Relaxed structures: I41/amd Mo2N(001) on P-1 Nb2Se9(001)

4 cells of Mo2N(001) on 1 of Nb2Se9(001), with [010] along [100]; the film is strained by −0.4% and −4.7% in the plane and +5.2% along its normal. The learned potential PET-MAD placed the film on the substrate, for up to three pairs of terminations. DFT then relaxed up to 6 Å on each side of the interface, with the rest of the substrate held and the rest of the film rigid, and the same atoms of each slab alone.

The interface (48 Mo, 24 N, 12 Nb and 54 Se atoms), relaxed in r2SCAN+rVV10:
138
Lattice="8.2038 0 0 -0.3284 8.3788 0 0 0 51.2" pbc="T T F"
Se 4.675 4.086 6.621
Se 6.632 2.851 6.667
Se 4.175 0.456 8.545
Se 1.272 1.839 8.701
Nb 5.068 2.656 8.665
Se 2.613 3.654 9.38
Se 7.257 2.112 9.942
Nb 2.874 1.456 10.859
Se 1.624 7.335 10.872
Se 5.158 2.912 11.214
Se 3.614 7.69 12.013
Se 0.768 2.373 12.144
Se 7.099 7.564 12.791
Nb 1.726 0.139 13.207
Se 2.809 2.484 13.332
Se 6.255 0.404 14.435
Se 1.556 6.188 14.627
Se 7.135 4.107 14.746
Se 5.1 5.219 14.657
Nb 7.185 6.673 15.389
Se 0.462 0.718 15.513
Se 2.603 8.114 15.533
Se 4.873 2.207 16.949
Se 2.404 3.19 16.93
Nb 6.026 4.631 17.073
Se 6.077 7.197 17.716
Se 3.451 5.116 17.835
Se -0.092 6.084 17.805
Se 7.284 2.521 18.027
Se 2.609 0.326 19.193
Nb 3.589 2.774 19.247
Se 6.09 3.762 19.667
Se 4.573 0.605 20.407
Se 1.398 3.684 20.39
Se 8.084 0.526 21.13
Nb 2.382 1.514 21.55
Se 3.361 3.963 21.604
Se 6.89 1.768 22.769
Se 5.734 6.583 22.992
Se 2.191 7.551 22.962
Se 7.77 5.47 23.081
Nb 7.82 8.036 23.724
Se 1.097 2.082 23.848
Se 3.567 1.099 23.867
Se 5.508 3.57 25.284
Se 3.039 4.553 25.264
Nb 6.661 5.995 25.408
Se 7.04 0.181 26.051
Se 0.543 7.448 26.14
Se 4.086 6.48 26.169
Se 7.919 3.884 26.362
Se 3.317 1.696 27.431
Nb 4.215 4.137 27.574
Se 6.721 5.107 28.022
Se 1.979 5.076 28.643
Se 5.096 1.963 28.907
Se 0.367 1.901 29.361
Nb 2.773 2.857 29.72
Se 3.921 5.274 29.916
Se 1.899 0.39 30.343
Se 6.353 3.222 31.853
Se 0.122 4.572 32.029
Nb 0.588 1.976 32.076
Se 3.188 2.975 32.373
Se 7.268 7.889 32.518
Se 3.222 7.443 32.624
N 1.383 1.309 33.917
N 5.525 1.357 34.231
Mo 1.263 3.507 34.195
N 5.418 5.528 34.188
Mo 3.445 1.222 34.341
Mo 1.163 7.694 34.345
Mo 5.248 7.66 34.331
Mo 5.506 3.416 34.361
Mo 7.588 1.17 34.522
Mo 7.461 5.429 34.535
N 1.304 5.573 34.51
Mo 3.338 5.553 34.505
Mo 1.51 1.217 36.183
Mo 3.392 3.349 36.184
Mo 7.477 3.395 36.202
Mo 5.46 1.27 36.31
Mo 5.354 5.405 36.285
N 1.34 3.31 36.353
Mo 3.237 7.439 36.414
N 1.188 7.499 36.361
N 5.289 7.529 36.358
Mo 7.335 7.524 36.422
N 5.427 3.342 36.534
Mo 1.291 5.406 36.546
Mo 7.572 1.24 38.346
Mo 3.436 1.26 38.336
Mo 7.424 5.42 38.349
N 3.394 3.334 38.397
N 7.479 3.318 38.397
Mo 3.293 5.405 38.358
Mo 1.336 3.321 38.545
Mo 1.178 7.534 38.46
N 3.234 7.537 38.528
Mo 5.275 7.525 38.461
N 7.33 7.514 38.534
Mo 5.439 3.309 38.626
Mo 1.417 1.24 40.286
Mo 5.519 1.24 40.286
Mo 1.253 5.429 40.286
Mo 5.355 5.429 40.286
N 3.465 1.234 40.431
N 7.567 1.234 40.431
N 3.301 5.423 40.431
N 7.402 5.423 40.431
Mo 3.388 3.33 40.6
Mo 7.49 3.33 40.6
Mo 3.223 7.519 40.6
Mo 7.325 7.519 40.6
N 1.415 1.231 42.378
N 5.517 1.231 42.378
N 1.251 5.42 42.378
N 5.353 5.42 42.378
Mo 1.336 3.325 42.491
Mo 5.438 3.325 42.491
Mo 1.172 7.515 42.491
Mo 5.274 7.515 42.491
Mo 3.469 1.228 42.608
Mo 7.571 1.228 42.608
Mo 3.304 5.418 42.608
Mo 7.406 5.418 42.608
Mo 1.412 1.229 44.404
Mo 5.514 1.229 44.404
Mo 3.389 3.345 44.364
Mo 7.491 3.345 44.364
Mo 1.248 5.418 44.404
Mo 5.35 5.418 44.404
Mo 3.225 7.534 44.364
Mo 7.327 7.534 44.364
N 1.339 3.318 44.758
N 5.441 3.318 44.758
N 1.175 7.508 44.758
N 5.277 7.508 44.758

The strained slab of I41/amd Mo2N(001) alone (48 Mo and 24 N atoms), relaxed in r2SCAN+rVV10:
72
Lattice="8.2038 0 0 -0.3284 8.3788 0 0 0 24" pbc="T T F"
N 1.251 1.219 6.681
N 5.353 1.219 6.681
N 1.087 5.409 6.681
N 5.189 5.409 6.681
Mo 1.175 3.315 7.028
Mo 5.276 3.315 7.028
Mo 1.01 7.505 7.028
Mo 5.113 7.505 7.028
Mo 3.302 1.226 7.076
Mo 7.404 1.227 7.076
Mo 3.138 5.416 7.076
Mo 7.24 5.415 7.076
Mo 3.222 3.314 8.813
Mo 7.324 3.314 8.813
Mo 3.058 7.503 8.813
Mo 7.16 7.503 8.813
Mo 1.252 1.213 8.879
Mo 5.354 1.213 8.879
Mo 1.089 5.403 8.879
Mo 5.189 5.403 8.879
N 1.171 3.31 9.066
N 5.273 3.31 9.066
N 1.007 7.499 9.066
N 5.109 7.499 9.066
Mo 3.301 1.217 10.901
Mo 7.403 1.217 10.901
Mo 3.137 5.406 10.901
Mo 7.239 5.406 10.902
N 3.223 3.314 11.001
N 7.325 3.314 11.001
N 3.059 7.504 11.001
N 7.161 7.504 11.001
Mo 1.173 3.281 11.202
Mo 5.275 3.281 11.202
Mo 1.009 7.47 11.202
Mo 5.111 7.47 11.202
Mo 1.252 1.207 12.844
Mo 5.354 1.207 12.844
Mo 1.088 5.397 12.844
Mo 5.19 5.397 12.844
N 3.3 1.201 12.989
N 7.402 1.201 12.989
N 3.136 5.391 12.989
N 7.238 5.391 12.989
Mo 3.223 3.298 13.158
Mo 7.325 3.298 13.158
Mo 3.059 7.487 13.158
Mo 7.161 7.487 13.158
N 1.251 1.198 14.936
N 5.353 1.198 14.936
N 1.087 5.388 14.936
N 5.189 5.388 14.936
Mo 1.171 3.293 15.049
Mo 5.273 3.293 15.049
Mo 1.007 7.482 15.049
Mo 5.109 7.482 15.049
Mo 3.304 1.196 15.166
Mo 7.406 1.196 15.166
Mo 3.14 5.385 15.166
Mo 7.242 5.385 15.166
Mo 3.225 3.312 16.922
Mo 7.326 3.312 16.922
Mo 3.06 7.502 16.922
Mo 7.162 7.502 16.922
Mo 1.248 1.197 16.962
Mo 5.349 1.197 16.962
Mo 1.083 5.386 16.962
Mo 5.185 5.386 16.962
N 1.174 3.286 17.317
N 5.276 3.286 17.317
N 1.01 7.475 17.317
N 5.112 7.475 17.317
